Relaxed structures: Ia-3 Y2O3(110) on P-4m2 CdZnTe2(100) [zincblende (110)]

2 cells of Y2O3(110) on 6 of CdZnTe2(100), with [001] along [021]; the film is strained by +4.4% and +2.5% in the plane and −2.5% along its normal. The learned potential PET-MAD placed the film on the substrate, for up to three pairs of terminations. DFT then relaxed up to 6 Å on each side of the interface, with the rest of the substrate held and the rest of the film rigid, and the same atoms of each slab alone.

The interface (30 Cd, 120 O, 60 Te, 80 Y and 30 Zn atoms), relaxed in r2SCAN+rVV10:
320
Lattice="8.861 6.3806 0 -8.861 12.7613 0 0 0 53.76" pbc="T T F"
Te -0.002 1.645 7.174
Te -4.432 8.025 7.174
Te -0.002 8.025 7.174
Te 4.429 8.025 7.174
Te -4.432 14.406 7.174
Te -0.002 14.406 7.174
Zn 2.212 2.778 7.963
Zn -2.218 9.159 7.963
Zn 2.212 9.159 7.963
Zn 6.643 9.159 7.963
Zn -2.218 15.539 7.963
Zn 2.212 15.539 7.963
Cd 0.002 0.088 9.518
Cd -4.429 6.468 9.518
Cd 0.002 6.468 9.518
Cd 4.432 6.468 9.518
Cd -4.429 12.849 9.518
Cd 0.001 12.849 9.518
Te -2.216 4.718 9.688
Te 2.215 4.718 9.688
Te -6.646 11.098 9.688
Te -2.216 11.098 9.688
Te 2.215 11.098 9.688
Te -2.216 17.479 9.688
Te 0 1.727 11.843
Zn -2.215 3.19 11.843
Zn 2.215 3.19 11.843
Te -4.431 8.108 11.843
Te 0 8.108 11.843
Te 4.431 8.108 11.843
Zn -6.646 9.571 11.843
Zn -2.215 9.571 11.843
Zn 2.215 9.571 11.843
Te -4.43 14.489 11.843
Te 0 14.489 11.843
Zn -2.215 15.952 11.843
Cd 0 0 14.058
Te -2.215 4.653 14.058
Te 2.215 4.653 14.058
Cd -4.431 6.381 14.058
Cd 0 6.381 14.058
Cd 4.43 6.381 14.058
Te -6.646 11.034 14.058
Te -2.215 11.034 14.058
Te 2.215 11.034 14.058
Cd -4.43 12.761 14.058
Cd 0 12.761 14.058
Te -2.215 17.414 14.058
Te 0 1.727 16.273
Zn -2.215 3.19 16.273
Zn 2.215 3.19 16.273
Te -4.431 8.108 16.273
Te 0 8.108 16.273
Te 4.431 8.108 16.273
Zn -6.646 9.571 16.273
Zn -2.215 9.571 16.273
Zn 2.215 9.571 16.273
Te -4.43 14.489 16.273
Te 0 14.489 16.273
Zn -2.215 15.952 16.273
Cd 0 0 18.489
Te -2.215 4.653 18.489
Te 2.215 4.653 18.489
Cd -4.431 6.381 18.489
Cd 0 6.381 18.489
Cd 4.43 6.381 18.489
Te -6.646 11.034 18.489
Te -2.215 11.034 18.489
Te 2.215 11.034 18.489
Cd -4.43 12.761 18.489
Cd 0 12.761 18.489
Te -2.215 17.414 18.489
Te 0 1.727 20.704
Zn -2.215 3.19 20.704
Zn 2.215 3.19 20.704
Te -4.431 8.108 20.704
Te 0 8.108 20.704
Te 4.431 8.108 20.704
Zn -6.646 9.571 20.704
Zn -2.215 9.571 20.704
Zn 2.215 9.571 20.704
Te -4.43 14.489 20.704
Te 0 14.489 20.704
Zn -2.215 15.952 20.704
Te -2.242 11.111 22.823
Cd 0.079 12.683 22.845
Te -2.18 4.678 22.871
Te 2.222 4.709 22.854
Cd 8.844 6.397 22.908
Te -6.638 11.077 22.871
Cd 4.42 12.71 22.858
Te -2.275 17.471 22.882
Cd 0.013 6.458 23.021
Te 2.253 10.926 22.983
Cd -4.454 12.848 22.989
Cd 4.389 6.512 23.063
Te -0.039 14.555 24.949
Te -4.387 8.139 25.037
Zn 6.583 9.55 25.026
Zn -2.183 9.711 25.026
Zn 2.238 15.908 24.999
Zn -2.322 15.97 25.038
Te 0.048 1.823 25.099
Zn 2.278 3.331 25.112
Te -0.054 8.158 25.276
Zn 2.309 9.442 25.26
Te -4.496 14.467 25.293
Te 4.531 7.989 25.447
Cd -0.08 18.624 26.467
Cd 4.411 12.288 26.622
Cd -0.047 12.433 26.647
Te 2.332 5.181 26.945
Te -2.197 4.497 27.267
Te -6.7 10.817 27.281
Te -2.304 11.011 27.289
Te 2.106 10.964 27.427
Te -2.095 17.038 27.412
Cd -0.221 6.414 27.542
Cd -4.677 12.691 27.52
Cd 4.965 6.291 28.11
O -5.025 13.309 29.598
O -0.053 7.012 29.701
O 6.275 7.295 29.705
Y 1.937 5.82 29.924
O 3.81 10.004 29.91
Y 1.922 15.397 29.927
O 4.104 5.17 29.965
Y -0.783 9.225 30.032
Y 3.746 2.841 30.05
Y 8.066 5.823 30.074
O -4.832 8.204 30.085
Y 3.672 12.319 30.118
Y 5.91 9.63 30.191
O 1.532 13.327 30.206
O 1.646 3.815 30.321
O -3.081 5.513 30.326
O -2.328 10.694 30.291
Y -2.855 12.863 30.342
O -3.05 15.141 30.346
O 0.018 16.549 30.33
O 0.617 0.486 31.322
O 0.665 10.016 31.38
Y 4.971 6.457 31.544
Y -3.88 9.572 31.471
O -6.107 10.269 31.525
O 2.667 7.06 31.561
O -1.212 3.808 31.666
Y -1.563 6.106 31.671
Y 2.867 9.368 31.749
Y -6.033 12.569 31.675
O -1.205 13.439 31.743
Y -1.501 15.708 31.742
O -1.793 8.408 31.763
O 6.983 5.365 31.856
Y 0.776 2.746 31.986
Y 0.762 12.317 31.989
O -5.8 14.828 32.002
O 5.093 8.693 32.073
O 3.004 11.649 32.099
O -3.891 12.113 32.086
O -2.917 5.493 33.426
O 4.246 5.471 33.413
O -4.583 8.686 33.421
Y -0.279 9.119 33.382
Y -0.274 18.714 33.403
O -0.193 6.736 33.521
O -2.928 15.064 33.48
Y 2.041 6.359 33.625
Y 6.522 9.618 33.594
Y -2.361 12.824 33.632
O 1.635 13.695 33.649
Y 2.066 15.96 33.592
O -0.179 16.355 33.581
O 1.635 4.088 33.655
O -6.92 11.998 33.702
O -0.443 1.856 33.765
Y 3.863 3.21 33.809
O 1.901 8.766 33.773
O -0.45 11.424 33.765
Y 3.853 12.813 33.814
O 5.223 8.512 35.104
O -3.638 11.703 35.104
O 7.324 5.593 35.182
Y -1.706 6.391 35.19
O -1.537 8.783 35.182
Y -1.706 15.962 35.19
O 2.751 11.459 35.315
O -6.11 14.649 35.315
Y 0.68 2.994 35.411
Y 5.112 6.184 35.411
Y -3.749 9.374 35.411
Y 0.68 12.565 35.411
O -1.388 4.099 35.509
O -1.388 13.67 35.509
O 2.902 6.774 35.64
Y 3.072 9.167 35.633
O -5.959 9.964 35.64
Y -5.789 12.357 35.633
O 5.002 3.857 35.718
O -3.859 7.047 35.718
Y 6.369 9.139 37.016
Y -2.492 12.329 37.016
O 1.805 4.107 37.068
O -0.579 6.782 37.074
O 1.805 13.678 37.068
O -0.579 16.353 37.074
O -0.281 1.886 37.181
Y 3.705 2.763 37.233
Y 8.166 5.987 37.239
Y -0.695 9.177 37.239
O -0.281 11.457 37.181
Y 3.705 12.334 37.233
O 1.559 8.802 37.294
O -7.303 11.992 37.294
O 5.974 6.894 37.404
O -2.887 10.085 37.404
O 4.299 10.069 37.4
O -4.562 13.259 37.4
Y 1.641 6.399 37.458
Y 1.641 15.97 37.458
Y 0.551 3.241 38.834
O -1.728 3.877 38.824
O -3.737 6.86 38.751
Y 0.551 12.812 38.834
O -1.728 13.448 38.824
O -3.737 16.431 38.751
O 3.227 7.035 38.979
O -5.634 10.226 38.979
O 2.566 2.146 39.146
Y -1.532 6.183 39.062
Y 2.896 9.377 39.062
O 2.566 11.716 39.146
Y -5.965 12.567 39.062
Y -1.532 15.754 39.062
Y 5.243 5.936 39.287
O -1.339 8.49 39.298
Y -3.618 9.127 39.287
O -1.339 18.061 39.298
O 0.671 5.509 39.372
O 0.671 15.08 39.372
O -0.181 2.283 40.718
O 1.495 8.681 40.722
O -7.366 11.872 40.722
O -0.181 11.854 40.718
Y 4.155 12.354 40.664
Y -4.706 15.544 40.664
O 4.237 9.947 40.828
O -4.624 13.137 40.828
Y 2.089 6.419 40.89
O 6.077 7.29 40.942
Y 6.487 9.573 40.884
O -2.784 10.48 40.942
Y -2.375 12.763 40.884
Y 2.089 15.99 40.89
O -2.487 5.587 41.05
O -2.487 15.158 41.05
O 3.991 5.071 41.054
Y 8.283 6.42 41.106
O -4.87 8.261 41.054
Y -0.578 9.61 41.106
O 0.785 5.344 42.395
O 0.785 14.915 42.395
O 2.898 2.407 42.471
Y 2.724 9.593 42.487
O 2.898 11.978 42.471
Y -6.137 12.783 42.487
O -1.668 8.266 42.628
O -1.668 17.837 42.628
Y 0.685 2.989 42.681
Y 5.124 6.184 42.699
Y -3.737 9.375 42.699
Y 0.685 12.56 42.681
O 3.057 7.305 42.781
O -5.804 10.495 42.781
O -1.521 3.592 42.949
Y -1.33 5.967 42.891
O -1.521 13.163 42.949
Y -1.33 15.538 42.891
O 0.558 0.67 43.024
O 0.558 10.241 43.024
Y 1.994 5.994 44.338
O 3.913 10.015 44.342
O -4.948 13.205 44.342
Y 1.994 15.564 44.338
O 4.133 5.106 44.437
O 6.242 7.31 44.404
O -4.728 8.296 44.437
O -2.619 10.5 44.404
Y 3.756 2.831 44.553
O -2.824 5.607 44.637
Y 3.756 12.402 44.553
O -2.824 15.178 44.637
O 1.57 3.7 44.654
Y 8.114 5.952 44.653
O -0.135 6.872 44.73
Y -0.746 9.142 44.653
O 1.57 13.271 44.654
O -0.135 16.443 44.73
Y 6.177 9.602 44.923
Y -2.684 12.792 44.923
O 0.706 0.567 45.998
O 2.775 7.173 45.993
O 0.706 10.137 45.998
O -6.086 10.363 45.993
Y 4.979 6.554 46.061
Y -3.882 9.744 46.061
Y -1.513 6.205 46.2
Y 2.993 9.403 46.208
Y -5.868 12.593 46.208
Y -1.513 15.776 46.2
O -0.992 3.977 46.286
O 6.704 5.106 46.326
O -2.157 8.296 46.326
O -0.992 13.547 46.286
Y 0.884 2.647 46.376
Y 0.884 12.217 46.376
O 3.009 11.709 46.516
O -5.852 14.899 46.516
O 5.04 8.69 46.588
O -3.821 11.88 46.588

The strained slab of Ia-3 Y2O3(110) alone (120 O and 80 Y atoms), relaxed in r2SCAN+rVV10:
200
Lattice="8.861 6.3806 0 -8.861 12.7613 0 0 0 30.24" pbc="T T F"
O 3.772 10.053 6.744
O -5.089 13.244 6.744
O 6.478 7.407 6.844
O -2.383 10.598 6.844
O 4.004 5.045 6.937
Y 1.91 5.779 6.884
O -4.857 8.235 6.936
Y 1.91 15.35 6.884
Y 3.731 2.739 7.04
Y 8.067 5.909 7.027
O -0.017 6.97 7.012
Y -0.794 9.099 7.027
Y 3.731 12.31 7.04
O -0.017 16.541 7.012
O 1.562 3.715 7.099
O 1.561 13.286 7.099
O -3.023 5.497 7.163
Y 5.913 9.591 7.181
Y -2.948 12.781 7.181
O -3.023 15.068 7.163
O 0.638 10.027 8.3
O -8.223 13.217 8.3
Y 4.973 6.4 8.355
Y -3.888 9.591 8.355
O 2.693 7.039 8.458
O -6.168 10.229 8.458
O -1.222 3.813 8.61
Y -1.514 6.105 8.576
Y 2.851 9.365 8.628
Y -6.01 12.555 8.628
O -1.222 13.384 8.61
Y -1.514 15.676 8.576
O 6.996 5.287 8.751
O -1.865 8.477 8.751
Y 0.759 2.732 8.898
Y 0.759 12.303 8.898
O 5.034 8.746 8.986
O 3.029 11.643 8.996
O -3.827 11.936 8.986
O -5.832 14.834 8.997
O 4.266 5.489 10.321
O -4.595 8.679 10.32
Y -0.274 9.121 10.325
Y -0.274 18.692 10.325
O -2.929 5.487 10.354
O -2.929 15.058 10.354
Y 2.057 6.373 10.53
O -0.189 6.752 10.458
Y 6.508 9.623 10.524
Y -2.353 12.814 10.524
Y 2.057 15.943 10.53
O -0.189 16.323 10.458
O 1.626 4.107 10.551
O 1.626 13.678 10.551
O -0.445 1.853 10.683
Y 3.863 3.236 10.73
O 1.918 8.774 10.668
O -0.444 11.424 10.683
O -6.943 11.964 10.668
Y 3.863 12.807 10.73
O 5.224 8.511 12.018
O -3.637 11.701 12.018
O 7.324 5.591 12.095
Y -1.706 6.39 12.103
O -1.537 8.782 12.095
Y -1.706 15.961 12.103
O 2.752 11.457 12.228
O -6.109 14.648 12.228
Y 0.681 2.993 12.325
Y 5.113 6.182 12.325
Y -3.748 9.372 12.325
Y 0.681 12.564 12.325
O -1.388 4.098 12.423
O -1.388 13.669 12.423
Y 3.072 9.166 12.547
Y -5.789 12.356 12.547
O 5.002 3.855 12.631
O 2.902 6.772 12.554
O -3.859 7.046 12.631
O -5.959 9.963 12.554
Y 6.369 9.137 13.93
Y -2.492 12.327 13.93
O 1.806 4.105 13.981
O -0.578 6.78 13.988
O 1.806 13.676 13.981
O -0.578 16.351 13.988
O -0.281 1.885 14.095
Y 3.705 2.761 14.146
O -0.281 11.456 14.095
Y 3.705 12.332 14.146
Y 8.167 5.985 14.153
O 1.559 8.8 14.208
Y -0.694 9.175 14.153
O -7.302 11.991 14.208
O 5.975 6.893 14.318
O -2.886 10.083 14.318
O 4.3 10.067 14.314
O -4.561 13.258 14.314
Y 1.641 6.397 14.372
Y 1.641 15.968 14.372
Y 0.551 3.239 15.748
O -1.727 3.876 15.738
O -3.736 6.858 15.665
Y 0.551 12.81 15.748
O -1.727 13.447 15.738
O -3.736 16.429 15.665
O 3.228 7.034 15.892
O -5.633 10.224 15.892
Y -1.532 6.181 15.975
Y 2.897 9.376 15.976
Y -5.964 12.566 15.976
Y -1.531 15.752 15.975
O 2.567 2.144 16.06
O 2.567 11.715 16.06
Y 5.244 5.935 16.201
O -1.338 8.489 16.211
Y -3.617 9.125 16.201
O -1.338 18.06 16.211
O 0.672 5.507 16.286
O 0.672 15.078 16.286
O -0.18 2.282 17.632
O 1.495 8.68 17.636
O -7.366 11.87 17.636
O -0.18 11.852 17.632
Y 4.155 12.352 17.578
Y -4.706 15.543 17.578
O 4.237 9.945 17.742
O -4.624 13.136 17.742
Y 2.089 6.417 17.804
Y 6.487 9.571 17.798
Y -2.374 12.761 17.798
Y 2.09 15.988 17.804
O 6.077 7.288 17.856
O -2.784 10.478 17.856
O 3.992 5.069 17.968
O -2.487 5.586 17.963
Y 8.283 6.418 18.02
O -4.869 8.259 17.968
Y -0.578 9.608 18.02
O -2.487 15.157 17.963
O 0.785 5.343 19.308
O 0.785 14.914 19.308
O 2.898 2.405 19.385
Y 2.725 9.591 19.401
O 2.898 11.976 19.385
Y -6.136 12.781 19.401
O -1.667 8.264 19.542
O -1.667 17.835 19.542
Y 0.686 2.987 19.595
Y 5.124 6.183 19.613
Y -3.737 9.373 19.613
Y 0.686 12.558 19.595
O 3.057 7.303 19.695
O -5.804 10.493 19.695
Y -1.329 5.965 19.804
Y -1.329 15.536 19.804
O 0.558 0.669 19.938
O -1.52 3.59 19.863
O 0.558 10.24 19.938
O -1.52 13.161 19.863
Y 1.995 5.992 21.251
O 6.243 7.308 21.317
O 3.914 10.013 21.256
O -2.618 10.498 21.317
O -4.947 13.204 21.256
Y 1.995 15.563 21.251
O 4.134 5.104 21.351
O -4.727 8.295 21.351
Y 3.757 2.83 21.467
Y 3.757 12.401 21.467
O 1.571 3.698 21.568
O -2.824 5.606 21.55
Y 8.115 5.95 21.567
O -0.134 6.87 21.644
Y -0.746 9.141 21.567
O 1.571 13.269 21.568
O -2.824 15.177 21.55
O -0.134 16.441 21.644
Y 6.177 9.6 21.837
Y -2.684 12.79 21.837
O 0.707 0.565 22.912
O 2.775 7.171 22.907
O 0.707 10.136 22.912
O -6.086 10.362 22.907
Y 4.98 6.552 22.975
Y -3.881 9.743 22.975
Y -1.512 6.203 23.114
Y 2.994 9.401 23.121
Y -5.867 12.592 23.121
Y -1.512 15.774 23.114
O -0.991 3.975 23.2
O 6.705 5.104 23.24
O -2.156 8.294 23.24
O -0.991 13.546 23.2
Y 0.885 2.645 23.29
Y 0.885 12.216 23.29
O 3.009 11.707 23.43
O -5.852 14.898 23.43
O 5.04 8.689 23.501
O -3.821 11.879 23.501
